Relaxed surfaces of AcPtGa3 (I4mm)

Miller indices refer to the conventional cell with roughly a = 4.5 Å, c = 10.7 Å. A slab's termination, or an adsorbate's site, needn't be the most stable one. Unless it was free, the lattice is the bulk crystal's, which may come from another functional.

A (112) slab (3 Ac, 9 Ga and 3 Pt atoms), relaxed in RPBE with the first 6 atoms held:
15
Lattice="6.2711 0 0 0 6.3878 0 0 0 22.5922" pbc="T T F"
Pt 2.869 0 7.13
Ga 4.744 1.692 7.342
Ga 4.744 4.696 7.342
Ac 1.538 3.194 7.503
Ga 0.431 0 7.631
Pt 4.283 3.194 9.399
Ac 3.011 0 10.063
Ga 6.189 1.532 10.104
Ga 6.189 4.856 10.104
Ga 2.02 3.194 10.675
Pt 5.83 0 12.196
Ac 4.619 3.194 12.708
Ga 1.42 1.698 12.979
Ga 1.42 4.69 12.979
Ga 3.563 0 13.379

A (112) slab with H added as an adsorbate (3 Ac, 9 Ga, 1 H and 3 Pt atoms), relaxed in RPBE with the first 9 atoms held:
16
Lattice="6.2711 0 0 0 6.3878 0 0 0 22.5922" pbc="T T F"
Ga 3.594 0 6.663
Ga 1.44 1.704 7.101
Ga 1.44 4.684 7.101
Ac 4.631 3.194 7.295
Pt 5.851 0 7.899
Ga 2.095 3.194 9.399
Ac 3.011 0 9.941
Ga 6.172 1.597 9.956
Ga 6.172 4.791 9.956
Pt 4.285 3.208 10.602
Ga 0.445 6.382 12.402
Ga 4.609 1.614 12.624
Ac 1.5 3.137 12.631
Ga 4.752 4.64 12.701
Pt 2.846 6.235 13.162
H 2.392 5.01 14.209

A (112) slab with H added as an adsorbate (3 Ac, 9 Ga, 1 H and 3 Pt atoms), relaxed in RPBE with the first 6 atoms held:
16
Lattice="6.2711 0 0 0 6.3878 0 0 0 22.5922" pbc="T T F"
Pt 2.869 0 7.13
Ga 4.744 1.692 7.342
Ga 4.744 4.696 7.342
Ac 1.538 3.194 7.503
Ga 0.431 0 7.631
Pt 4.283 3.194 9.399
Ga 6.159 1.495 10.112
Ga 6.173 4.878 10.1
Ac 2.978 6.379 10.068
Ga 2.012 3.19 10.643
Pt 5.897 6.38 12.278
Ac 4.681 3.19 12.669
Ga 1.472 1.753 12.973
Ga 1.662 4.522 13.012
Ga 3.548 0.059 13.352
H 6.244 5.302 13.571

A (112) slab with OH added as an adsorbate (3 Ac, 9 Ga, 1 H, 1 O and 3 Pt atoms), relaxed in RPBE with the first 9 atoms held:
17
Lattice="6.2711 0 0 0 6.3878 0 0 0 22.5922" pbc="T T F"
Ga 3.594 0 6.663
Ga 1.44 1.704 7.101
Ga 1.44 4.684 7.101
Ac 4.631 3.194 7.295
Pt 5.851 0 7.899
Ga 2.095 3.194 9.399
Ac 3.011 0 9.941
Ga 6.172 1.597 9.956
Ga 6.172 4.791 9.956
Pt 4.288 3.212 10.732
Ga 0.285 6.261 12.078
Ga 4.441 1.63 12.734
Ac 1.276 3.124 12.684
Ga 4.434 4.785 12.753
Pt 2.565 0.007 13.022
O 5.749 2.215 14.206
H 5.894 1.458 14.8

A (112) slab with OH added as an adsorbate (3 Ac, 9 Ga, 1 H, 1 O and 3 Pt atoms), relaxed in RPBE with the first 6 atoms held:
17
Lattice="6.2711 0 0 0 6.3878 0 0 0 22.5922" pbc="T T F"
Pt 2.869 0 7.13
Ga 4.744 1.692 7.342
Ga 4.744 4.696 7.342
Ac 1.538 3.194 7.503
Ga 0.431 0 7.631
Pt 4.283 3.194 9.399
Ac 3.049 0.006 10.093
Ga 6.207 1.629 10.119
Ga 6.18 4.829 10.131
Ga 2.074 3.158 10.697
Pt 5.743 0.113 12.131
Ga 1.325 4.835 12.712
Ac 4.506 3.36 12.993
Ga 1.297 1.767 13.076
Ga 3.535 0.113 13.454
O 3.888 4.988 14.822
H 3.14 4.889 15.434

A (112) slab with OH added as an adsorbate (3 Ac, 9 Ga, 1 H, 1 O and 3 Pt atoms), relaxed in RPBE with the first 9 atoms held:
17
Lattice="6.2711 0 0 0 6.3878 0 0 0 22.5922" pbc="T T F"
Ga 3.594 0 6.663
Ga 1.44 1.704 7.101
Ga 1.44 4.684 7.101
Ac 4.631 3.194 7.295
Pt 5.851 0 7.899
Ga 2.095 3.194 9.399
Ac 3.011 0 9.941
Ga 6.172 1.597 9.956
Ga 6.172 4.791 9.956
Pt 4.285 3.194 10.568
Ga 0.496 0 12.284
Ga 4.769 1.7 12.614
Ga 4.769 4.688 12.614
Pt 2.924 0 12.928
Ac 1.591 3.194 13.161
O 1.806 3.195 15.339
H 1.968 3.196 16.29

A (112) slab (3 Ac, 9 Ga and 3 Pt atoms), relaxed in RPBE with the first 9 atoms held:
15
Lattice="6.2711 0 0 0 6.3878 0 0 0 22.5922" pbc="T T F"
Ga 3.594 0 6.663
Ga 1.44 1.704 7.101
Ga 1.44 4.684 7.101
Ac 4.631 3.194 7.295
Pt 5.851 0 7.899
Ga 2.095 3.194 9.399
Ac 3.011 0 9.941
Ga 6.172 1.597 9.956
Ga 6.172 4.791 9.956
Pt 4.291 3.194 10.606
Ga 0.404 0 12.383
Ac 1.525 3.194 12.597
Ga 4.688 1.711 12.714
Ga 4.688 4.677 12.714
Pt 2.833 0 12.968
